Relaxed surfaces of La5Si4 (P41212)

Miller indices refer to the conventional cell with roughly a = 8.0 Å, c = 15.4 Å. A slab's termination, or an adsorbate's site, needn't be the most stable one. Unless it was free, the lattice is the bulk crystal's, which may come from another functional.

A (001) slab with La7 beyond the crystal's formula (La52Si36, net moment 26.1 μB), relaxed in r2SCAN:
88
Lattice="11.3819 0 0 0 11.3819 0 0 0 37.0047" pbc="T T F"
La 3.634 1.764 8.927
La 3.658 5.312 8.924
Si 1.379 3.54 9.818
La 3.368 9.235 9.777
La 9.182 3.557 9.878
Si 6.029 3.537 10.047
La 6.528 0.582 10.637
La 0.727 0.513 10.743
La 6.564 6.485 10.695
La 0.688 6.558 10.706
Si 3.627 6.836 11.718
Si 3.636 0.226 11.783
Si 9.314 1.18 11.791
Si 9.319 5.868 11.875
La 3.667 3.51 12.115
La 9.449 9.2 12.123
La 0.025 3.515 12.632
La 5.717 9.202 12.689
Si 7.78 0.151 13.392
La 7.733 3.487 13.374
Si 2.09 5.916 13.401
Si 2.096 1.129 13.528
Si 7.786 6.887 13.533
La 2.102 9.194 13.453
La 10.573 0.613 14.606
La 5.061 0.786 14.588
La 4.875 6.324 14.603
La 10.771 6.488 14.603
Si 10.184 3.585 15.65
Si 4.504 9.284 15.66
La 7.88 9.268 15.743
La 2.19 3.58 15.757
Si 5.497 3.583 15.77
Si 11.184 9.271 15.799
La 7.859 5.665 16.54
La 2.174 11.364 16.558
La 7.883 2.083 17.343
Si 11.219 2.079 17.287
Si 5.53 7.768 17.286
Si 4.49 2.085 17.446
La 2.193 7.779 17.359
Si 10.183 7.769 17.463
La 10.75 4.838 18.517
La 4.843 5.062 18.494
La 5.065 10.532 18.514
La 10.528 10.755 18.504
Si 7.774 4.493 19.56
Si 2.078 10.176 19.562
La 2.082 2.196 19.666
Si 2.078 5.527 19.72
La 7.778 7.882 19.665
Si 7.769 11.22 19.731
La 5.67 2.174 20.452
La 11.357 7.861 20.482
Si 9.274 5.498 21.236
Si 3.579 11.181 21.218
La 9.269 2.192 21.251
La 3.572 7.878 21.276
Si 3.592 4.506 21.351
Si 9.277 10.182 21.365
La 0.634 4.873 22.406
La 6.477 5.063 22.419
La 6.302 10.569 22.408
La 0.799 10.773 22.422
Si 6.823 2.095 23.48
Si 1.194 7.782 23.497
Si 0.226 2.096 23.607
La 3.501 2.101 23.561
La 9.176 7.728 23.645
Si 5.843 7.778 23.621
La 3.515 5.709 24.326
La 9.205 0.023 24.376
La 9.193 3.663 24.898
La 3.505 9.44 24.91
Si 5.923 3.636 25.228
Si 0.185 9.329 25.15
Si 6.871 9.31 25.22
Si 1.168 3.623 25.294
La 0.859 0.702 26.323
La 6.195 0.722 26.273
La 0.776 6.561 26.338
La 6.259 6.527 26.379
Si 9.215 6.03 26.949
La 9.241 9.19 27.134
Si 9.217 1.364 27.191
La 3.582 3.379 27.239
La 7.448 3.634 28.097
La 10.976 3.697 28.056

A (001) slab with La4Si2 beyond the crystal's formula (La24Si18, net moment 5 μB), relaxed in r2SCAN:
42
Lattice="8.0482 0 0 0 8.0482 0 0 0 33.9636" pbc="T T F"
La 3.876 0.85 8.347
Si 1.934 6.926 9.029
La 4.091 4.992 9.112
La 0.038 1.062 9.164
Si 5.736 7.43 10.24
Si 2.47 2.673 10.329
La 0.077 5.013 10.307
La 5.623 2.492 11.137
Si 5.375 5.584 11.814
La 2.978 7.91 11.876
Si 0.648 2.285 11.973
La 3.002 4.162 13.053
La 7.039 7.865 13.063
Si 4.679 1.707 14.104
La 7.081 4.092 14.198
Si 1.373 6.438 14.306
La 1.555 1.534 15.002
Si 6.474 1.37 15.727
La 4.106 7.07 15.847
Si 1.705 4.653 15.946
La 4.193 2.987 16.979
La 7.879 7.011 16.985
Si 2.319 0.629 18.017
La 7.966 3.045 18.117
Si 5.598 5.394 18.237
La 2.47 5.558 18.962
Si 2.651 2.414 19.658
La 4.992 0.068 19.765
Si 7.393 5.731 19.859
La 1.022 0.138 20.911
La 5.034 3.841 20.901
Si 3.376 6.309 21.991
Si 6.697 1.56 22.149
La 1.046 3.886 22.088
La 6.45 6.517 22.827
Si 1.554 6.697 23.635
La 3.947 0.989 23.657
Si 6.337 3.406 23.724
La 3.986 5.086 24.8
La 7.982 0.968 24.852
Si 2.09 2.902 24.935
La 0.148 4.874 25.617

A (001) slab with La5 beyond the crystal's formula (La50Si36, net moment 21.9 μB), relaxed in r2SCAN:
86
Lattice="11.3819 0 0 0 11.3819 0 0 0 35.3343" pbc="T T F"
La 9.377 10.728 8.177
La 9.087 3.376 8.975
La 3.559 9.32 9.018
Si 6.832 9.334 9.057
Si 0.528 9.373 9.441
La 6.522 6.329 9.829
La 0.694 6.429 9.783
La 0.88 0.894 9.854
La 6.38 0.882 9.861
Si 9.32 1.084 10.877
Si 3.634 6.862 10.883
Si 9.308 5.745 11.02
Si 3.655 0.206 11.063
La 9.279 9.098 11.122
La 3.78 3.518 11.251
La 0.054 3.464 11.804
La 5.706 9.185 11.899
Si 2.078 5.836 12.458
La 1.998 9.188 12.486
Si 7.792 0.155 12.554
La 7.78 3.45 12.622
Si 2.117 1.199 12.701
Si 7.765 6.781 12.668
La 10.764 6.499 13.72
La 10.568 0.599 13.762
La 5.105 0.798 13.777
La 4.85 6.299 13.759
Si 10.204 3.588 14.79
Si 4.489 9.28 14.849
La 2.194 3.593 14.878
La 7.909 9.259 14.934
Si 5.496 3.585 14.961
Si 11.21 9.272 14.965
La 7.869 5.67 15.704
La 2.172 11.354 15.686
Si 11.237 2.084 16.418
La 7.898 2.097 16.531
La 2.195 7.779 16.541
Si 5.541 7.766 16.452
Si 4.49 2.083 16.626
Si 10.186 7.77 16.619
La 10.76 4.835 17.674
La 4.833 5.064 17.657
La 5.068 10.533 17.688
La 10.532 10.766 17.666
Si 7.775 4.484 18.717
Si 2.075 10.194 18.723
La 2.079 2.201 18.802
La 7.795 7.894 18.811
Si 2.071 5.551 18.908
Si 7.777 11.23 18.91
La 11.354 7.867 19.64
La 5.667 2.178 19.654
Si 9.276 5.491 20.38
La 3.568 7.915 20.41
Si 3.577 11.219 20.378
La 9.28 2.194 20.463
Si 3.587 4.484 20.498
Si 9.278 10.209 20.549
La 0.602 4.85 21.587
La 6.49 5.107 21.566
La 6.291 10.571 21.576
La 0.804 10.767 21.621
Si 6.889 2.118 22.64
Si 1.088 7.768 22.675
La 9.139 7.781 22.721
Si 5.844 7.795 22.784
La 3.496 2.003 22.854
Si 0.142 2.078 22.888
La 3.493 5.709 23.443
La 9.151 0.055 23.539
La 9.207 3.782 24.091
La 3.405 9.283 24.219
Si 5.895 3.657 24.278
Si 0.052 9.311 24.323
Si 1.169 3.636 24.463
Si 6.772 9.323 24.463
La 6.584 0.882 25.486
La 6.572 6.383 25.478
La 0.637 6.525 25.514
La 0.737 0.695 25.562
Si 3.68 0.532 25.898
La 3.629 3.561 26.323
Si 3.642 6.834 26.284
La 9.066 9.09 26.365
La 5.032 9.382 27.16

A (001) slab with La beyond the crystal's formula (La46Si36, net moment 13.7 μB), relaxed in r2SCAN:
82
Lattice="11.3819 0 0 0 11.3819 0 0 0 33.9636" pbc="T T F"
La 9.206 3.536 8.306
Si 0.828 3.504 8.432
Si 6.337 3.532 9.049
La 6.37 0.673 9.108
La 0.779 6.444 9.126
La 0.834 0.59 9.177
La 6.427 6.388 9.175
Si 9.332 1.112 10.221
La 3.485 3.514 10.165
Si 9.328 5.903 10.323
Si 3.617 6.804 10.292
Si 3.628 0.256 10.405
La 9.354 9.187 10.42
La 5.559 9.23 10.942
La 0.031 3.514 11.289
Si 7.753 0.099 11.758
Si 2.068 5.856 11.841
La 7.694 3.486 11.868
Si 7.762 6.897 11.93
La 2.118 9.19 11.903
Si 2.085 1.186 12.003
La 10.755 6.543 13.047
La 10.542 0.58 13.064
La 5.097 0.828 13.071
La 4.885 6.273 13.057
Si 4.534 9.278 14.034
La 2.253 3.592 14.246
Si 10.156 3.592 14.175
La 7.897 9.291 14.155
Si 5.551 3.587 14.333
Si 11.231 9.286 14.29
La 2.204 0.002 15.039
La 7.884 5.678 14.989
Si 11.259 2.078 15.748
Si 5.565 7.788 15.684
La 2.228 7.794 15.83
La 7.898 2.086 15.88
Si 10.195 7.785 15.926
Si 4.502 2.091 15.965
La 10.781 4.851 16.991
La 4.842 5.109 16.991
La 5.096 10.524 16.983
La 10.535 10.766 16.977
Si 7.777 4.514 18.012
Si 2.099 10.182 18.038
La 2.106 2.223 18.145
La 7.775 7.899 18.084
Si 2.095 5.557 18.26
Si 7.775 11.263 18.263
La 5.687 2.196 18.955
La 0.006 7.885 18.95
Si 9.273 5.562 19.644
La 9.29 2.264 19.729
Si 3.6 11.219 19.673
La 3.596 7.892 19.809
Si 9.29 10.133 19.803
Si 3.585 4.538 19.93
La 0.584 4.892 20.907
La 6.511 5.102 20.904
La 6.265 10.535 20.915
La 0.859 10.752 20.92
Si 6.873 2.089 21.977
Si 1.205 7.764 22.032
Si 0.162 2.071 22.117
La 3.494 2.121 22.068
La 9.178 7.698 22.097
Si 5.788 7.752 22.222
La 9.198 0.043 22.675
La 3.533 5.56 23.029
Si 5.944 3.632 23.573
Si 0.212 9.33 23.641
La 3.492 9.352 23.552
Si 1.109 3.619 23.671
La 9.204 3.489 23.806
Si 6.801 9.333 23.756
La 0.755 0.781 24.836
La 6.281 0.836 24.798
La 0.695 6.428 24.79
Si 9.22 6.34 24.918
La 6.361 6.37 24.869
Si 9.199 0.827 25.535
La 9.229 9.208 25.662

A (001) slab with La7Si2 beyond the crystal's formula (La52Si38, net moment 18.4 μB), relaxed in r2SCAN:
90
Lattice="8.0482 0 0 0 16.0965 0 0 0 37.0047" pbc="T T F"
La 3.815 14.752 8.847
La 6.35 1.055 8.922
Si 3.506 1.492 9.758
La 0.986 4.01 9.816
La 0.782 12.312 9.761
Si 6.577 14.318 9.996
Si 7.113 6.138 10.531
La 4.957 11.868 10.585
La 5.037 4.066 10.658
La 1.167 8.041 10.673
La 0.999 15.983 10.765
Si 7.359 2.249 11.739
Si 7.448 10.379 11.733
Si 2.704 13.634 11.799
Si 2.707 5.613 11.873
La 5.123 7.935 11.89
La 5.037 15.959 12.131
La 2.48 2.448 12.637
La 2.49 10.507 12.663
Si 5.617 10.717 13.331
Si 5.626 2.706 13.423
La 7.954 5.05 13.381
La 7.932 13.078 13.396
Si 2.324 7.416 13.501
Si 2.266 15.396 13.563
La 7.889 1.016 14.625
La 4.157 5.047 14.585
La 7.892 9.062 14.574
La 4.135 13.045 14.602
Si 1.678 11.429 15.625
Si 1.709 3.374 15.654
La 4.095 9.033 15.726
La 4.063 0.967 15.754
Si 6.442 6.688 15.8
Si 6.404 14.734 15.783
La 1.537 6.503 16.533
La 1.508 14.539 16.551
Si 1.355 1.584 17.29
La 7.055 3.943 17.349
Si 1.357 9.625 17.253
La 7.045 11.99 17.345
Si 4.653 6.35 17.456
Si 4.64 14.386 17.454
La 6.99 0.168 18.499
La 2.986 3.865 18.512
La 7.01 8.208 18.493
La 2.966 11.904 18.506
Si 0.629 5.722 19.549
Si 0.616 13.783 19.551
La 3.02 0.082 19.659
La 3.031 8.129 19.656
Si 5.379 10.488 19.714
Si 5.381 2.447 19.752
La 5.561 5.57 20.472
La 5.532 13.63 20.454
Si 2.418 5.384 21.204
Si 2.38 13.435 21.222
La 0.07 3.04 21.279
La 0.039 11.105 21.251
Si 5.702 0.643 21.38
Si 5.733 8.699 21.35
La 3.868 3.011 22.431
La 0.133 7.025 22.42
La 3.865 11.056 22.379
La 0.111 15.124 22.402
Si 6.29 12.772 23.442
Si 6.348 4.656 23.504
La 3.93 7.022 23.624
Si 1.602 9.367 23.581
La 3.907 15.091 23.609
Si 1.593 1.356 23.673
La 6.514 1.565 24.342
La 6.504 9.624 24.367
La 1.013 12.21 24.873
La 1.099 4.137 25.114
Si 6.731 6.459 25.132
Si 6.728 14.535 25.206
Si 3.424 1.693 25.271
Si 3.335 9.824 25.266
La 5.024 12.186 26.24
La 5.191 4.031 26.332
La 1.013 8.007 26.346
La 0.933 0.204 26.42
Si 3.088 5.934 26.474
Si 2.553 13.85 27.009
La 5.01 8.063 27.189
Si 7.53 10.58 27.247
La 4.806 15.857 27.243
La 2.326 11.018 28.083
La 7.839 13.417 28.157

A (001) slab with La4Si2 beyond the crystal's formula (La24Si18, net moment 4.6 μB), relaxed in r2SCAN:
42
Lattice="8.0482 0 0 0 8.0482 0 0 0 33.664" pbc="T T F"
La 4.176 1.103 8.134
Si 6.269 3.131 8.262
La 4.044 5.061 8.932
La 0.171 0.945 8.991
La 0.042 4.948 10.018
Si 2.534 2.653 10.149
Si 5.752 7.441 10.055
La 5.715 2.521 11.159
Si 5.412 5.612 11.607
Si 0.729 2.308 11.775
La 3.053 7.946 11.767
La 3.023 4.213 12.885
La 7.087 7.863 12.891
Si 4.617 1.679 14.004
La 7.124 4.157 14.044
Si 1.401 6.475 14.182
La 1.517 1.569 14.803
Si 6.475 1.398 15.545
La 4.11 7.088 15.727
Si 1.718 4.683 15.81
La 4.198 3.015 16.837
La 7.875 7.039 16.827
Si 2.306 0.659 17.854
La 7.962 3.064 17.937
Si 5.597 5.422 18.119
La 2.507 5.593 18.861
Si 2.623 2.451 19.482
La 4.948 0.132 19.62
Si 7.455 5.703 19.66
La 1.001 0.189 20.779
La 4.985 3.838 20.773
La 0.971 3.922 21.897
Si 3.295 6.332 21.889
Si 6.661 1.588 22.057
La 6.358 6.545 22.505
Si 1.49 6.677 23.515
La 3.982 0.924 23.646
Si 6.32 3.417 23.609
La 8.028 1.037 24.732
La 3.853 4.969 24.673
Si 5.803 7.155 25.402
La 7.896 5.127 25.53

A (001) slab with La5Si2 beyond the crystal's formula (La50Si38, net moment 15.7 μB), relaxed in r2SCAN:
88
Lattice="8.0482 0 0 0 16.0965 0 0 0 35.3343" pbc="T T F"
La 6.258 8.963 8.106
La 1.224 11.866 8.873
La 0.909 4.037 8.952
Si 3.604 9.915 8.974
Si 2.95 1.79 9.073
Si 6.94 6.274 9.38
La 4.961 4.023 9.715
La 1.282 7.985 9.808
La 5.245 12.28 9.825
La 0.859 15.904 9.811
La 4.872 0.019 10.804
Si 7.453 10.323 10.816
Si 7.37 2.279 10.89
Si 2.664 13.618 10.962
Si 2.639 5.518 11.082
La 5.002 7.948 11.11
La 2.452 2.388 11.934
La 2.539 10.478 11.857
Si 5.569 2.649 12.445
La 7.863 5.071 12.497
Si 5.675 10.757 12.495
La 8.002 13.036 12.593
Si 2.275 15.403 12.598
Si 2.28 7.348 12.698
La 7.832 0.969 13.719
La 4.213 13.113 13.702
La 4.151 5.009 13.763
La 7.895 9.077 13.761
Si 1.644 3.41 14.839
Si 1.719 11.446 14.812
La 4.123 0.931 14.889
La 4.106 9.011 14.882
Si 6.432 6.676 14.964
Si 6.47 14.708 15.014
La 1.51 6.51 15.692
La 1.561 14.555 15.661
Si 1.371 1.559 16.383
Si 1.383 9.629 16.42
La 7.049 3.936 16.535
La 7.08 11.991 16.54
Si 4.644 6.34 16.621
Si 4.673 14.386 16.638
La 7.03 0.162 17.666
La 2.971 3.842 17.681
La 6.995 8.231 17.654
La 3.006 11.911 17.669
Si 0.62 5.732 18.714
Si 0.649 13.783 18.697
La 3.056 0.082 18.795
La 3.024 8.136 18.799
Si 5.408 2.444 18.914
Si 5.395 10.513 18.951
La 5.534 5.562 19.643
La 5.585 13.614 19.673
Si 2.446 13.461 20.32
Si 2.408 5.396 20.37
La 0.099 11.142 20.446
Si 5.743 0.626 20.522
La 0.082 3.062 20.452
Si 5.668 8.663 20.496
La 3.871 2.995 21.573
La 0.127 7.063 21.571
La 3.808 11.103 21.615
La 0.189 15.056 21.632
Si 6.304 4.725 22.636
Si 6.299 12.766 22.736
La 3.978 15.133 22.741
Si 1.651 1.315 22.84
La 3.839 7.002 22.837
Si 1.545 9.424 22.889
La 6.477 9.684 23.4
La 6.563 1.595 23.478
La 0.978 4.124 24.225
Si 6.663 6.555 24.252
Si 3.345 9.793 24.444
Si 6.688 14.551 24.372
Si 3.428 1.75 24.518
La 0.848 12.053 24.53
La 5.306 4.088 25.526
La 4.884 12.265 25.524
La 1.221 15.889 25.509
La 0.937 8.049 25.619
Si 2.916 5.798 25.954
Si 6.974 10.282 26.261
Si 7.628 2.157 26.36
La 4.933 8.035 26.382
La 5.248 0.206 26.461
La 2.234 3.11 27.229

A (001) slab with La5Si2 beyond the crystal's formula (La50Si38, net moment 16 μB), relaxed in r2SCAN:
88
Lattice="11.3819 0 0 0 11.3819 0 0 0 35.3343" pbc="T T F"
La 9.484 10.579 8.224
Si 6.898 9.314 8.928
La 9.049 3.495 8.989
La 3.515 9.289 9.001
Si 0.552 9.317 9.497
La 6.315 0.717 9.789
La 0.846 0.842 9.834
Si 6.31 3.593 9.812
La 0.716 6.398 9.797
La 6.534 6.449 9.797
Si 9.314 1.073 10.84
Si 3.616 6.92 10.913
Si 3.619 0.155 11.058
La 3.627 3.517 11.065
Si 9.356 5.771 11.06
La 9.272 9.094 11.085
La 0.053 3.47 11.791
La 5.696 9.18 11.885
Si 7.768 0.15 12.528
Si 2.066 5.865 12.484
La 1.977 9.188 12.521
La 7.742 3.461 12.578
Si 2.079 1.157 12.687
Si 7.772 6.821 12.685
La 10.541 0.591 13.748
La 10.766 6.496 13.747
La 5.082 0.808 13.758
La 4.845 6.286 13.766
Si 10.213 3.583 14.784
Si 4.498 9.28 14.831
La 2.202 3.578 14.866
La 7.904 9.256 14.92
Si 5.514 3.579 14.968
Si 11.205 9.276 14.983
La 7.864 5.666 15.704
La 2.175 11.355 15.695
Si 11.243 2.076 16.406
Si 5.54 7.768 16.45
La 7.903 2.096 16.538
La 2.197 7.775 16.535
Si 4.494 2.076 16.622
Si 10.18 7.773 16.632
La 10.763 4.826 17.672
La 4.828 5.062 17.658
La 5.067 10.532 17.683
La 10.524 10.771 17.673
Si 7.77 4.489 18.713
Si 2.076 10.188 18.718
La 2.082 2.202 18.802
La 7.785 7.903 18.811
Si 2.072 5.55 18.911
Si 7.768 11.238 18.923
La 5.665 2.181 19.642
La 11.354 7.865 19.643
Si 9.272 5.511 20.367
La 3.569 7.911 20.422
Si 3.58 11.214 20.365
La 9.264 2.203 20.476
Si 3.588 4.494 20.515
Si 9.272 10.22 20.557
La 0.59 4.848 21.58
La 6.501 5.084 21.582
La 6.282 10.544 21.591
La 0.799 10.771 21.597
Si 6.846 2.08 22.652
Si 1.13 7.777 22.661
La 3.495 1.984 22.818
La 9.153 7.744 22.764
Si 5.841 7.77 22.809
Si 0.172 2.069 22.864
La 3.489 5.699 23.457
La 9.158 0.056 23.554
Si 5.847 3.622 24.28
La 9.206 3.629 24.277
La 3.404 9.274 24.258
Si 0.078 9.36 24.286
Si 1.228 3.62 24.433
Si 6.765 9.316 24.499
La 0.705 0.719 25.549
La 6.532 0.85 25.505
Si 9.284 6.314 25.525
La 6.408 6.318 25.55
La 0.758 6.538 25.55
Si 3.625 0.557 25.84
La 3.601 3.519 26.34
Si 3.624 6.902 26.412
La 9.184 9.052 26.354
La 4.888 9.49 27.113

A (001) slab with La8Si2 beyond the crystal's formula (La48Si34, net moment 17.2 μB), relaxed in r2SCAN:
82
Lattice="8.0482 0 0 0 16.0965 0 0 0 33.9636" pbc="T T F"
La 1.014 4.163 8.445
La 0.829 12.156 8.374
Si 6.927 14.144 9.038
La 5.001 11.99 9.103
La 1.052 16.054 9.14
La 5.213 4.25 9.241
La 0.78 7.758 9.284
Si 7.451 2.357 10.216
Si 7.383 10.287 10.237
La 5.011 16.054 10.242
Si 2.678 13.622 10.302
Si 2.718 5.624 10.377
La 5.053 7.915 10.498
La 2.544 2.44 11.038
La 2.466 10.467 11.064
Si 5.604 2.668 11.801
Si 5.563 10.693 11.819
La 7.913 13.092 11.869
Si 2.301 15.446 11.948
La 7.958 5.041 11.95
Si 2.312 7.423 12.015
La 7.884 1.007 13.034
La 4.155 13.087 13.03
La 4.182 5.039 13.074
La 7.868 9.051 13.07
Si 1.714 3.358 14.088
Si 1.706 11.417 14.089
La 4.094 0.965 14.156
La 4.072 9.033 14.199
Si 6.427 6.69 14.328
Si 6.446 14.715 14.297
La 1.526 6.488 15.022
La 1.538 14.544 15
Si 1.374 1.557 15.701
Si 1.368 9.626 15.728
La 7.072 3.938 15.837
La 7.064 11.992 15.851
Si 4.65 14.39 15.931
Si 4.647 6.355 15.957
La 7.012 0.17 16.979
La 2.99 3.838 16.967
La 7.015 8.234 16.997
La 2.988 11.903 16.985
Si 0.623 5.717 18.006
Si 0.626 13.779 18.032
La 3.04 0.081 18.113
La 3.048 8.134 18.127
Si 5.392 2.446 18.236
Si 5.398 10.515 18.262
La 5.55 5.584 18.942
La 5.563 13.625 18.964
Si 2.403 5.382 19.636
Si 2.422 13.453 19.667
La 0.048 3.039 19.764
La 0.07 11.108 19.808
Si 5.73 0.655 19.874
Si 5.738 8.714 19.876
La 3.844 3.021 20.894
La 0.158 7.033 20.889
La 3.86 11.066 20.93
La 0.131 15.082 20.934
Si 6.336 4.65 21.948
La 3.934 7.031 22.014
Si 6.326 12.723 22.016
Si 1.539 1.379 22.144
La 3.889 15.077 22.094
Si 1.58 9.405 22.162
La 6.49 1.605 22.9
La 6.568 9.633 22.926
La 1.029 4.158 23.466
Si 6.742 6.448 23.586
Si 3.359 1.785 23.726
Si 3.427 9.716 23.747
La 0.987 12.115 23.721
Si 6.702 14.547 23.662
La 4.805 4.314 24.68
La 1.189 7.822 24.723
La 5.076 12.115 24.824
La 0.977 0.082 24.86
Si 2.903 14.024 24.926
La 5.038 7.909 25.519
La 4.853 16.013 25.589

A (001) slab with La6Si2 beyond the crystal's formula (La46Si34, net moment 16.8 μB), relaxed in r2SCAN:
80
Lattice="11.3819 0 0 0 11.3819 0 0 0 33.664" pbc="T T F"
La 3.688 9.248 8.168
Si 6.618 9.188 8.316
La 6.509 0.748 8.98
La 6.561 6.271 9.041
La 0.711 0.286 9.121
La 0.652 6.784 9.081
Si 3.62 6.865 10.028
Si 9.314 1.094 10.128
La 3.581 3.489 10.133
Si 3.633 0.174 10.151
La 9.205 9.207 10.203
Si 9.336 5.962 10.253
La 11.296 3.524 10.637
La 5.753 9.186 11.174
Si 2.068 5.782 11.549
Si 7.758 0.177 11.718
Si 2.081 1.206 11.744
La 7.81 3.501 11.738
La 2.046 9.173 11.772
Si 7.793 6.878 11.885
La 10.6 0.576 12.88
La 5.055 0.875 12.881
La 4.844 6.247 12.89
La 10.807 6.526 12.913
La 2.201 3.589 13.938
Si 10.226 3.589 13.853
Si 4.444 9.281 14.034
La 7.936 9.292 14.134
Si 5.555 3.596 14.161
Si 11.234 9.281 14.22
La 2.188 11.38 14.838
La 7.885 5.698 14.885
Si 11.265 2.1 15.498
Si 5.551 7.764 15.596
La 7.934 2.101 15.667
La 2.204 7.777 15.736
Si 4.501 2.097 15.769
Si 10.186 7.787 15.836
La 10.805 4.824 16.818
La 4.837 5.071 16.832
La 5.094 10.554 16.831
La 10.536 10.825 16.857
La 2.09 2.209 17.922
Si 7.798 4.484 17.878
Si 2.089 10.207 17.852
La 7.789 7.925 18.011
Si 2.078 5.564 18.142
Si 7.787 11.25 18.126
La 5.709 2.188 18.782
La 0.007 7.88 18.821
Si 9.296 5.542 19.485
Si 3.581 11.251 19.47
Si 3.605 4.418 19.647
La 3.607 7.958 19.551
La 9.277 2.194 19.718
Si 9.272 10.227 19.803
La 0.541 4.837 20.794
La 6.583 5.045 20.781
La 6.274 10.612 20.779
La 0.821 10.817 20.765
Si 1.178 7.799 21.8
La 3.485 2.051 21.895
Si 6.898 2.082 21.911
Si 5.868 7.762 21.929
La 9.189 7.813 21.93
Si 0.087 2.068 22.135
La 3.487 5.769 22.484
La 9.208 11.301 23.031
Si 0.264 9.342 23.429
Si 5.866 3.635 23.506
La 9.172 3.578 23.542
La 3.517 9.214 23.463
Si 6.783 9.315 23.526
Si 1.173 3.622 23.652
La 5.978 0.713 24.539
La 1.092 0.653 24.599
La 0.582 6.563 24.634
La 6.445 6.511 24.673
Si 3.508 6.62 25.343
La 3.564 3.693 25.496

A (001) slab with La beyond the crystal's formula (La46Si36, net moment 12.8 μB), relaxed in r2SCAN:
82
Lattice="8.0482 0 0 0 16.0965 0 0 0 33.9636" pbc="T T F"
La 0.931 12.039 8.295
Si 2.964 9.752 8.426
La 4.98 11.993 9.019
Si 6.986 14.131 9.042
La 0.991 16.064 9.135
La 0.944 7.778 9.192
La 5.259 4.26 9.266
Si 7.338 2.269 10.234
La 4.916 8.065 10.228
Si 7.413 10.277 10.245
La 5.005 16.078 10.201
Si 2.672 13.659 10.296
Si 2.782 5.664 10.4
La 2.433 2.599 10.917
La 2.485 10.517 11.261
Si 5.55 2.643 11.787
Si 5.601 10.719 11.783
La 7.896 13.129 11.841
La 8.005 5 11.928
Si 2.295 15.481 11.895
Si 2.315 7.422 12.004
La 7.898 1.006 13.015
La 4.168 13.11 13.024
La 4.226 5.068 13.059
La 7.864 9.045 13.091
Si 1.735 3.359 14.027
La 4.102 0.965 14.125
La 4.138 9.012 14.249
Si 1.691 11.447 14.178
Si 6.498 6.67 14.349
Si 6.449 14.717 14.296
La 1.582 6.49 15.027
La 1.539 14.535 14.981
Si 1.395 1.564 15.67
Si 1.405 9.605 15.747
La 7.098 3.933 15.831
La 7.069 11.993 15.879
Si 4.655 14.39 15.928
Si 4.684 6.354 15.957
La 7.028 0.163 16.955
La 3.021 3.835 16.952
La 7.045 8.238 17.012
La 3.004 11.909 17.008
Si 0.66 5.718 18.007
Si 0.631 13.779 18.036
La 3.045 0.08 18.085
La 3.074 8.14 18.133
Si 5.429 2.468 18.216
Si 5.419 10.509 18.294
La 5.606 5.583 18.937
La 5.563 13.634 18.983
Si 2.474 5.402 19.615
La 0.114 3.061 19.715
Si 2.425 13.452 19.668
Si 5.715 0.625 19.786
La 0.078 11.108 19.839
Si 5.759 8.713 19.936
La 3.84 3.027 20.873
La 0.202 7.004 20.904
La 3.874 11.066 20.949
La 0.144 15.059 20.939
Si 6.339 4.65 21.96
La 3.981 7.072 22.035
Si 6.319 12.687 22.069
La 3.872 15.04 22.122
Si 1.577 1.353 22.181
Si 1.526 9.429 22.176
La 6.509 1.555 22.702
La 6.457 9.474 23.046
Si 6.807 6.409 23.563
Si 3.389 1.795 23.719
La 0.892 4.008 23.735
Si 3.313 9.804 23.73
Si 6.696 14.51 23.668
La 0.98 12.091 23.763
La 1.234 7.812 24.698
La 4.968 4.295 24.771
La 5.015 12.105 24.828
La 0.956 0.079 24.944
Si 2.962 14.038 24.922
Si 6.988 2.32 25.537
La 4.955 0.034 25.669

A (001) slab with La3Si2 beyond the crystal's formula (La48Si38, net moment 9.3 μB), relaxed in r2SCAN:
86
Lattice="8.0482 0 0 0 16.0965 0 0 0 33.9636" pbc="T T F"
La 1.132 4.017 8.25
Si 3.208 2.038 8.325
La 0.902 12.025 8.286
Si 2.951 9.763 8.405
La 4.959 11.98 8.972
La 1.078 16.041 9.032
La 5.144 4.16 9.101
Si 6.954 14.104 9.136
La 0.84 7.847 9.159
La 4.981 0.04 10.035
La 4.873 8.041 10.142
Si 7.506 2.396 10.19
Si 7.376 10.275 10.235
Si 2.662 5.579 10.332
Si 2.66 13.588 10.289
La 2.575 2.386 11.258
La 2.46 10.465 11.253
Si 5.666 2.703 11.746
Si 5.564 10.678 11.757
La 7.895 13.103 11.846
Si 2.281 7.373 11.942
Si 2.331 15.406 11.888
La 7.977 5.024 11.956
La 7.886 0.986 13.014
La 4.213 5.067 13.038
La 4.195 13.083 13.016
La 7.842 9.039 13.074
Si 1.695 3.422 14.129
La 4.178 0.927 14.176
La 4.132 8.984 14.201
Si 1.7 11.451 14.167
Si 6.471 6.665 14.343
Si 6.479 14.701 14.303
La 1.571 14.561 14.938
La 1.568 6.519 15
Si 1.419 1.551 15.663
Si 1.4 9.618 15.732
La 7.087 3.937 15.852
La 7.092 11.992 15.887
Si 4.687 14.379 15.943
Si 4.676 6.336 15.959
La 7.046 0.168 16.961
La 3.005 3.84 16.974
La 7.029 8.232 16.99
La 3.022 11.904 17.003
Si 0.652 5.736 18.005
Si 0.663 13.79 18.021
La 3.068 0.08 18.076
La 3.063 8.136 18.111
Si 5.424 2.455 18.231
Si 5.443 10.521 18.301
La 5.592 5.553 18.964
La 5.595 13.608 19.026
Si 2.447 5.407 19.62
Si 2.455 13.468 19.66
Si 5.725 0.622 19.796
La 0.107 3.089 19.762
Si 5.719 8.65 19.835
La 0.154 11.145 19.788
La 3.818 3.034 20.889
La 0.189 7.005 20.926
La 3.862 11.086 20.949
La 0.171 15.086 20.948
Si 6.306 4.699 22.021
La 3.952 7.048 22.007
Si 6.355 12.763 22.076
La 3.871 15.066 22.118
Si 1.54 1.394 22.207
Si 1.641 9.369 22.217
La 6.484 1.607 22.711
La 6.599 9.687 22.705
Si 6.686 6.493 23.631
Si 3.352 1.798 23.728
Si 6.685 14.581 23.675
La 0.849 4.031 23.822
Si 3.482 9.676 23.773
La 0.957 12.032 23.929
La 4.864 4.225 24.805
Si 2.93 14.065 24.827
La 1.12 7.912 24.863
La 5.103 12.127 24.932
La 0.934 0.093 24.992
Si 6.975 2.309 25.559
Si 7.232 10.035 25.639
La 4.926 0.047 25.678
La 5.156 8.055 25.714
